Relaxed surfaces of BaCaCoN2 (C2/m)

Miller indices refer to the conventional cell with roughly a = 12.1 Å, b = 5.0 Å, c = 8.4 Å, beta = 130.0°. A slab's termination, or an adsorbate's site, needn't be the most stable one. Unless it was free, the lattice is the bulk crystal's, which may come from another functional.

A (001) slab (4 Ba, 4 Ca, 4 Co and 8 N atoms), relaxed in r2SCAN:
20
Lattice="4.959 0 0 -2.4795 6.1307 0 0 0 26.6038" pbc="T T F"
Ba 0 4.305 7.928
N 0 1.872 8.922
N 2.479 4.451 8.974
Ca 2.479 2.064 9.145
Co 0 0.107 9.381
Co 2.479 4.39 10.9
Ca 0 2.362 11.231
N 0 0.016 11.36
N 2.479 2.679 11.51
Ba 2.479 0.053 12.435
Ba 2.479 3.629 14.169
N 2.479 1.003 15.094
N 0 3.666 15.244
Ca 0 1.32 15.373
Co 0 5.423 15.704
Co 0 3.575 17.223
Ca 2.479 1.618 17.459
N 0 5.361 17.63
N 0 1.81 17.681
Ba 2.479 5.508 18.676

A (001) slab with CO added as an adsorbate (8 Ba, 1 C, 8 Ca, 8 Co, 16 N and 1 O atoms, net moment 2.2 μB), relaxed in r2SCAN with the first 20 atoms held:
42
Lattice="2.4795 6.1307 0 -7.4384 6.1307 0 0 0 26.6038" pbc="T T F"
Ba -4.959 4.305 6.678
Ba 0 4.305 6.678
N 0 1.872 7.672
N -2.479 4.451 7.724
N -2.479 8.003 7.672
N -4.959 10.582 7.724
Ca -2.479 2.064 7.895
Ca -4.959 8.194 7.895
Co 0 0.107 8.131
Co -2.479 6.238 8.131
Co -2.479 4.39 9.65
Co -4.959 10.52 9.65
Ca 0 2.362 9.981
Ca -2.479 8.492 9.981
N 0 0.016 10.11
N -2.479 6.146 10.11
N -2.479 2.679 10.26
N -4.959 8.81 10.26
Ba -4.959 6.184 11.185
Ba 0 6.184 11.185
Ba -2.473 3.613 12.929
Ba -4.927 9.74 12.917
N -4.994 7.101 13.87
N 0.023 7.201 13.858
N 0.054 3.696 14.028
N -2.469 9.755 14.004
Ca -2.484 7.414 14.113
Ca -0.018 1.323 14.164
Co 0.025 5.47 14.428
Co -4.973 5.38 14.46
Co 0.109 3.723 15.921
Co -2.551 9.651 15.979
Ca -4.918 7.662 16.223
N 0.038 5.477 16.298
Ca -0.148 7.741 16.287
N -5.043 5.301 16.417
N -2.54 7.887 16.429
N 0.06 1.71 16.499
C -0.464 2.676 17.251
Ba -2.455 5.254 17.368
Ba -5.006 11.461 17.493
O -1.349 2.577 18.186

A (001) slab (8 Ba, 8 Ca, 8 Co and 16 N atoms), relaxed in HSE06+D4 with the first 20 atoms held:
40
Lattice="2.4795 6.1307 0 -7.4384 6.1307 0 0 0 26.6038" pbc="T T F"
Ba -4.959 4.305 6.678
Ba 0 4.305 6.678
N 0 1.872 7.672
N -2.479 4.451 7.724
N -2.479 8.003 7.672
N -4.959 10.582 7.724
Ca -2.479 2.064 7.895
Ca -4.959 8.194 7.895
Co 0 0.107 8.131
Co -2.479 6.238 8.131
Co -2.479 4.39 9.65
Co -4.959 10.52 9.65
Ca 0 2.362 9.981
Ca -2.479 8.492 9.981
N 0 0.016 10.11
N -2.479 6.146 10.11
N -2.479 2.679 10.26
N -4.959 8.81 10.26
Ba -4.959 6.184 11.185
Ba 0 6.184 11.185
Ba -2.479 3.594 12.881
Ba -4.959 9.725 12.881
N -4.959 7.126 13.785
N 0 7.126 13.785
N 0 3.619 13.926
N -2.479 9.749 13.926
Ca 0 1.325 14.068
Ca -2.479 7.456 14.068
Co -4.959 5.397 14.382
Co 0 5.397 14.382
Co 0 3.511 15.998
Co -2.479 9.642 15.998
Ca -4.959 7.67 16.15
Ca 0 7.67 16.15
N 0 1.728 16.422
N -4.959 5.323 16.381
N 0 5.323 16.381
N -2.479 7.859 16.422
Ba -2.479 5.477 17.354
Ba -4.959 11.608 17.354

A (001) slab with CO added as an adsorbate (8 Ba, 1 C, 8 Ca, 8 Co, 16 N and 1 O atoms, net moment 2 μB), relaxed in HSE06+D4 with the first 20 atoms held:
42
Lattice="2.4795 6.1307 0 -7.4384 6.1307 0 0 0 26.6038" pbc="T T F"
Ba -4.959 4.305 6.678
Ba 0 4.305 6.678
N 0 1.872 7.672
N -2.479 4.451 7.724
N -2.479 8.003 7.672
N -4.959 10.582 7.724
Ca -2.479 2.064 7.895
Ca -4.959 8.194 7.895
Co 0 0.107 8.131
Co -2.479 6.238 8.131
Co -2.479 4.39 9.65
Co -4.959 10.52 9.65
Ca 0 2.362 9.981
Ca -2.479 8.492 9.981
N 0 0.016 10.11
N -2.479 6.146 10.11
N -2.479 2.679 10.26
N -4.959 8.81 10.26
Ba -4.959 6.184 11.185
Ba 0 6.184 11.185
Ba -2.466 3.581 12.903
Ba -4.951 9.703 12.897
N -5 7.07 13.807
N 0.024 7.168 13.772
N -2.472 9.694 13.906
N 0.04 3.618 13.978
Ca -2.492 7.402 14.03
Ca -0.014 1.317 14.122
Co 0.025 5.446 14.346
Co -4.984 5.335 14.388
Co 0.093 3.634 15.926
Co -2.568 9.551 15.971
Ca -4.908 7.547 16.175
Ca -0.176 7.629 16.239
N 0.067 5.4 16.318
N -5.067 5.218 16.4
N -2.547 7.764 16.373
N 0.088 1.649 16.489
C -0.513 2.564 17.224
Ba -2.437 5.189 17.309
Ba -5.018 11.427 17.465
O -1.383 2.433 18.151

A (11-1) slab (6 Ba, 6 Ca, 6 Co and 12 N atoms), relaxed in r2SCAN:
30
Lattice="6.6131 0 0 0.1729 6.7951 0 0 0 27.2968" pbc="T T F"
Ca 2.985 5.538 8.01
Ba 0.959 2.034 8.402
N 5.093 5.122 8.818
N 3.209 0.761 9.204
Co 0.146 5.243 9.437
Co 4.848 0.047 9.453
N 1.721 4.379 9.756
N 6.538 0.364 10.118
Ba 4.168 3.121 10.343
Ca 2.207 6.479 10.982
Ca 1.046 3.663 12.126
Ba 5.58 0.206 12.694
N 3.215 3.18 12.884
N 1.538 5.753 13.274
Co 3.147 4.976 13.632
Co 4.846 3.328 13.663
N 6.456 2.551 14.021
N 4.778 5.123 14.411
Ba 2.24 1.303 14.6
Ca 0.334 4.64 15.169
Ca 5.786 1.825 16.313
Ba 3.825 5.183 16.951
N 1.284 1.144 17.178
N 6.273 3.925 17.539
Co 2.972 1.463 17.842
Co 1.234 3.061 17.857
N 4.611 0.748 18.09
N 2.9 3.182 18.476
Ba 0.42 6.269 18.893
Ca 5.008 2.766 19.285

A (11-2) slab (8 Ba, 8 Ca, 8 Co and 16 N atoms), relaxed in r2SCAN:
40
Lattice="6.6131 0 0 2.0322 9.5528 0 0 0 27.9842" pbc="T T F"
Ca 2.998 4.704 8.136
N 5.065 3.842 8.715
Ba 3.97 1.481 8.901
N 1.764 2.981 9.231
Co 6.768 3.801 9.32
Ba 7.754 7.359 9.885
Co 4.985 5.17 10.011
N 3.381 5.957 10.098
N 6.724 5.098 10.699
Ca 1.032 1.217 10.874
Ca 2.264 4.187 11.23
N 3.273 0.557 11.256
Co 4.881 0.257 12.042
Ba 4.345 7.617 12.052
N 8.476 8.868 12.082
Co 3.133 1.63 12.861
N 1.52 2.484 12.9
Ba 5.745 3.846 12.903
N 4.747 1.39 13.634
Ca 7.844 7.207 13.909
Ca 0.319 0.655 14.069
N 3.416 6.472 14.345
Ba 2.417 4.017 15.076
N 6.643 5.379 15.079
Co 5.03 6.232 15.117
Ba 3.817 0.246 15.926
Co 3.282 7.605 15.937
N 8.333 8.547 15.897
Ca 5.898 3.676 16.748
N 4.89 7.305 16.723
Ca 7.131 6.646 17.104
N 1.439 2.764 17.28
N 4.782 1.905 17.881
Co 3.179 2.692 17.968
Ba 0.408 0.503 18.094
Co 1.395 4.061 18.659
N 6.399 4.881 18.747
Ba 4.194 6.383 19.078
N 3.098 4.021 19.264
Ca 5.165 3.159 19.843

A (20-1) slab (4 Ba, 4 Ca, 4 Co and 8 N atoms), relaxed in r2SCAN:
20
Lattice="4.959 0 0 -2.4795 6.3289 0 0 0 26.3449" pbc="T T F"
Ba 2.479 4.126 8.067
Co 2.479 0.491 8.158
N 0 5.094 8.268
N 2.479 1.715 9.434
Ca 0 1.276 9.8
Ca 0 5.468 10.577
N 2.479 5.384 10.782
Ba 2.479 2.857 11.93
N 0 1.822 12.116
Co 2.479 6.23 12.383
Co 0 1.701 13.945
N 2.479 6.109 14.212
Ba 0 5.074 14.398
N 0 2.547 15.546
Ca 2.479 2.462 15.751
Ca 0 0.325 16.528
N 0 6.214 16.893
N 2.479 2.836 18.06
Co 2.479 1.11 18.169
Ba 0 3.804 18.261

A (31-3) slab (16 Ba, 16 Ca, 16 Co and 32 N atoms), relaxed in r2SCAN:
80
Lattice="9.3621 0 0 4.5492 8.4983 0 0 0 35.2802" pbc="T T F"
Ca 11.303 7.786 8.249
Co 8.79 1.304 9.032
Ba 5.501 6.97 8.955
N 6.995 1.426 9.079
N 9.362 7.158 9.44
Ba 4.132 1.185 9.577
N 0.759 0.705 10.119
N 12.34 6.669 10.055
Ca 6.801 3.416 10.353
Co 10.667 6.416 10.581
Co 8.35 6.306 10.655
N 6.64 5.906 11.104
Ca 7.897 0.329 11.212
Ba 10.372 3.105 11.24
N 4.83 2.721 11.532
N 9.581 5.636 11.835
Ba 4.088 5.313 12.097
N 7.79 2.621 12.373
Ca 6.394 8.134 12.443
Co 3.734 2.147 12.869
Co 6.102 2.283 12.923
Ca 7.688 4.999 13.096
N 2.043 1.968 13.523
Ba 10.153 7.537 13.695
N 4.539 7.374 13.811
N 5.023 1.63 14.225
N 7.621 7.047 14.534
Ba 8.852 1.431 14.577
Ca 11.309 3.954 15.095
Co 5.936 6.744 15.077
Co 3.577 6.665 15.192
Ca 3.104 0.919 15.372
N 11.286 6.323 15.932
Ba 5.671 3.431 16.064
N 9.463 3.321 16.42
N 4.919 6.044 16.419
Ba 8.748 5.838 16.878
N 3.108 2.915 16.95
Ca 11.318 8.261 17.527
Co 1.449 2.522 17.567
Co 8.441 2.549 17.713
Ca 3.121 5.308 17.753
N 6.782 2.156 18.33
Ba 5.691 7.732 18.402
N 9.789 1.75 18.86
N 9.52 7.526 18.861
Ba 4.218 1.64 19.216
N 12.515 7.247 19.348
Ca 6.785 4.152 19.908
Co 10.862 6.904 20.088
Ca 7.942 1.117 20.186
Co 8.502 6.826 20.204
Ba 10.4 3.64 20.703
N 6.818 6.523 20.746
N 4.866 3.442 21.055
N 9.9 6.196 21.469
Ba 4.286 6.033 21.585
N 7.847 3.103 21.757
Ca 2.202 0.072 22.184
Co 3.788 2.788 22.357
Co 6.156 2.924 22.411
Ca 8.045 5.436 22.838
N 2.1 2.45 22.907
Ba 10.35 8.257 23.183
N 4.858 7.934 23.445
N 5.06 2.35 23.748
Ba 8.879 1.967 24.041
Ca 11.356 4.742 24.069
N 7.799 7.663 24.176
Co 6.089 7.263 24.624
Co 13.134 7.154 24.7
Ca 3.088 1.655 24.928
N 9.132 4.367 25.16
N 11.461 6.901 25.226
Ba 5.757 3.886 25.704
N 5.077 6.412 25.84
N 2.895 3.646 26.201
Co 10.462 3.767 26.248
Ba 8.938 6.599 26.325
Ca 3.136 5.783 27.031

A (22-1) slab (10 Ba, 10 Ca, 10 Co and 20 N atoms, net moment 0.2 μB), relaxed in r2SCAN:
50
Lattice="6.6131 0 0 -1.5135 12.567 0 0 0 28.6891" pbc="T T F"
Ba 1.193 1.918 7.94
Ca 1.322 11.147 8.624
N 3.222 0.831 8.958
Co 4.894 0.347 9.404
N 3.49 11.09 9.47
N -0.057 0.885 9.936
Co 5.13 11.509 10.047
Ba -0.768 8.284 10.179
N 0.069 10.863 10.712
Ca 1.185 5.179 10.862
Ca 2.079 0.71 11.023
N 1.547 7.492 11.389
Ba 2.487 10.039 11.734
N 3.281 5.045 11.848
Co 3.161 6.876 11.883
Ba 5.591 2.088 12.232
Co 4.933 5.423 12.376
N 4.842 7.425 12.42
N -0.085 4.731 12.903
Ca -0.648 11.174 13.169
N 1.37 0.997 13.362
Ca 0.374 7.099 13.405
Co 2.993 0.409 13.945
Ba 2.249 3.669 13.852
N 1.48 11.019 14.141
N 4.64 0.864 14.529
Co 3.126 11.473 14.726
Ba 3.89 8.215 14.834
Ca 5.789 4.8 15.292
N 4.752 10.886 15.31
Ca 0.155 0.703 15.498
N -0.363 7.162 15.815
N 1.342 4.474 16.313
Co 1.212 6.468 16.359
Ba 0.532 9.822 16.444
Co 2.987 5.048 16.837
Ba 3.634 1.855 16.93
N 2.863 6.857 16.897
N 4.602 4.408 17.298
Ca 4.031 11.178 17.65
Ca 4.991 6.727 17.848
N 6.041 1.029 17.956
Ba 0.266 3.573 18.544
Co 0.983 0.377 18.61
N -0.449 11.005 18.738
N 2.623 0.8 19.182
Co 1.217 11.544 19.262
N 2.886 11.058 19.712
Ca 4.782 0.744 20.054
Ba 4.918 9.991 20.746

A (110) slab (6 Ba, 6 Ca, 6 Co and 12 N atoms), relaxed in r2SCAN:
30
Lattice="6.6131 0 0 -1.6864 6.5848 0 0 0 28.2102" pbc="T T F"
Ba 5.932 2.552 7.783
N 5.238 0.41 8.825
Ca 2.801 4.746 8.823
Co -1.555 6.27 9.381
N 5.193 4.434 9.553
N 1.625 0.343 10.009
Co 0.189 5.086 10.225
Ca 3.795 0.738 10.581
N 1.785 4.845 11.032
Ba 0.772 2.24 11.603
Ba 4.12 4.319 12.201
N 3.22 1.698 12.819
Ca 1.042 5.937 13.225
Co 4.816 1.331 13.605
N -0.166 1.941 14.124
N 3.238 6.029 14.073
Co 6.555 0.055 14.592
Ca 2.03 2.034 14.971
N -0.147 6.273 15.378
Ba 5.566 3.651 15.995
Ba 2.3 5.73 16.594
N 1.288 3.126 17.165
Ca 0.963 0.647 17.616
Co 2.883 2.885 17.972
N 3.133 1.043 18.19
N 4.492 3.536 18.644
Co 4.627 1.701 18.816
N 6.134 0.976 19.372
Ca 0.271 3.225 19.374
Ba 3.753 5.419 20.414

A (31-4) slab (12 Ba, 12 Ca, 12 Co and 24 N atoms), relaxed in r2SCAN:
60
Lattice="9.6393 0 0 -0.5916 10.5778 0 0 0 27.8688" pbc="T T F"
Ca 7.119 5.727 8.229
N 5.091 4.598 8.785
Ba 6.535 2.404 8.853
Co 4.26 6.191 8.892
N 8.46 4.084 9.19
Ba 6.05 8.868 9.736
Ca 3.268 3.288 9.817
Co 0.088 3.331 10.233
N 4.052 7.404 10.184
N 1.225 1.956 10.446
N 7.447 6.703 10.382
Co 8.512 5.298 10.599
Ba 2.275 10.327 10.57
N 4.803 1.62 10.719
Ca 5.473 5.505 11.086
Ba 1.941 6.453 11.418
Ca 9.156 0.634 11.659
N 0.135 4.478 11.685
Co 5.943 0.761 11.872
N 3.623 4.162 12.027
N 6.456 9.928 12.215
Co 4.709 2.735 12.31
N 0.573 9.739 12.495
Ca 1.61 2.898 12.62
Ba 8.163 7.826 12.745
Ba 7.819 3.693 13.354
Ca 4.663 8.554 13.39
N 5.811 1.878 13.471
Co 1.546 8.796 13.683
N 9.44 1.575 13.855
N 2.543 7.31 14.004
Co 0.798 0.089 14.176
N 6.173 7.006 14.387
Ca 7.32 0.331 14.469
Ba 4.163 5.192 14.505
Ba 3.82 1.06 15.114
Ca 0.733 5.988 15.239
N 1.18 9.724 15.364
Co 7.274 6.15 15.549
N 4.935 9.535 15.643
N 8.361 4.723 15.832
Co 6.04 8.123 15.986
N 2.209 4.408 16.174
Ca 2.827 8.251 16.2
Ba 0.403 2.432 16.441
Ca 6.51 3.381 16.774
N 7.18 7.265 17.14
Co 3.471 3.587 17.261
Ba 9.116 9.136 17.289
N 1.119 6.93 17.413
N 4.536 2.182 17.477
Co 2.256 5.555 17.626
N 7.93 1.481 17.675
Ca 8.716 5.597 18.042
Ba 5.932 0.018 18.123
N 3.523 4.802 18.67
Co 7.723 2.694 18.968
Ba 5.449 6.482 19.007
N 6.892 4.287 19.074
Ca 4.864 3.159 19.63
